Pb2OI2 (Cmmm)

Pb2OI2 was modelled from Ba2OBr2 (Cmmm; itself a randomly generated crystal) by replacing Ba by Pb, then replacing Br by I.

Method
Structure relaxed by rev-vdW-DF2 in the program VASP. Also run on that structure: the hybrid HSE06 (VASP) and rSCAN (VASP).

Computing times, on virtual CPUs of a shared server
Method | k-points | One run
rev-vdW-DF2 (VASP) | 6×6×8 | 3.8 min on 2 CPUs
rSCAN (VASP) | 6×6×8 | 2.6 min on 2 CPUs
HSE06 (VASP) | 3×3×4 | 8 min on 1 CPU
One run is the wall time to compute the 5-atom cell from scratch, at fixed geometry with those k-points, plus any analysis of its bands, orbitals and charges, which differs between methods.

A machine-learned potential finds that this structure, once disturbed, distorts and gains at least 120 meV per atom. The HSE06 k-mesh misses a band edge, which was reached by a step of 0.08 eV along the rev-vdW-DF2 bands. Spin-orbit coupling is left out of the properties listed below, though the crystal holds I and Pb. The formation energy's elemental references include the I2 molecule.

Structure
Orthorhombic, Cmmm (No. 65), with a = 5.892 Å, b = 13.626 Å, c = 3.679 Å
O 2b (0, 1/2, 0)
I 4i (0, 0.1533, 0)
Pb 4j (0, 0.3786, 1/2)

Pb has 6 I at 3.50 to 3.58 and 2 O at 2.47 Å.

Properties
Property | Method and value
Band gap (eV) | rev-vdW-DF2 gives 0.08, HSE06 gives 0.78, rSCAN gives 0.37
Formation energy (eV/atom) | rev-vdW-DF2 gives −0.862
Volume per atom (Å³) | rev-vdW-DF2 gives 29.54
Harmonic-mean electron mass (m_e) | rSCAN gives 0.289
Harmonic-mean hole mass (m_e) | rSCAN gives 0.71

Stability
At 0 K, local-orbital LDA in the program CP2K finds it unstable, with imaginary vibration at the zone centre (down to 101i cm⁻¹).